Relaxed point defects in AuCl3La4 (R-3m)

Each is one defect in a periodic cell, named by the atoms that it adds and removes. Nearby atoms may have rearranged, and its site needn't be the most stable one. Unless it was free, the lattice is the bulk crystal's, which may come from another functional.

One Cl vacancy (Au7Cl20La28), relaxed in r2SCAN+rVV10:
55
Lattice="10.6868 -3.702 0 -8.5494 -7.404 0 -2.1374 -1.234 -13.2666" pbc="T T T"
Au -0.019 -12.317 -13.224
Au -2.234 -8.591 -13.203
La -6.372 -6.2 -11.576
La 2.172 -6.181 -11.585
La 0.012 -9.826 -11.482
La 0.063 -2.449 -11.535
La -4.271 -9.885 -11.382
La 6.41 -6.157 -11.433
La -2.141 -6.12 -11.402
Cl -8.481 -7.391 -9.883
Cl 0.079 -7.317 -9.855
Cl -2.051 -3.582 -9.881
Cl -2.054 -11.066 -9.84
Cl 4.192 -7.483 -9.779
Cl 2.097 -3.827 -9.766
Cl -4.318 -7.374 -9.706
La -6.475 -8.733 -8.183
La -2.015 -8.6 -8.242
La 4.444 -4.945 -8.213
La 8.604 -4.88 -8.185
La -4.142 -4.726 -8.216
La 2.008 -8.723 -8.15
La -0.131 -4.925 -8.142
Cl -6.324 -6.143 -6.817
Cl 2.171 -6.141 -6.769
Cl -4.181 -9.834 -6.705
Cl -2.231 -6.208 -6.561
Cl -0.033 -2.497 -6.498
Cl -0.088 -9.899 -6.45
La 4.22 -7.46 -5.081
La -8.42 -7.319 -5.117
La 0.063 -7.309 -5.083
La 6.28 -3.912 -5.05
La -2.306 -3.693 -5.054
La 2.268 -3.713 -5.124
La -4.397 -7.442 -5.025
Cl -2.095 -8.668 -3.56
Cl 8.632 -4.857 -3.487
Cl 0.041 -4.811 -3.5
Cl 2.069 -8.651 -3.383
Cl 4.188 -5.056 -3.386
Cl -4.358 -4.976 -3.427
Cl 2.059 -1.321 -3.412
La -2.141 -6.157 -1.884
La 4.279 -2.518 -1.865
La -6.424 -6.216 -1.784
La 6.414 -6.183 -1.834
La -0.04 -9.842 -1.69
La 2.074 -6.189 -1.731
La -0.035 -2.457 -1.682
Au -4.178 -7.451 -0.063
Au 4.293 -7.427 -0.042
Au -2.133 -3.724 -0.001
Au 2.137 -3.702 0
Au 6.408 -3.68 0.001
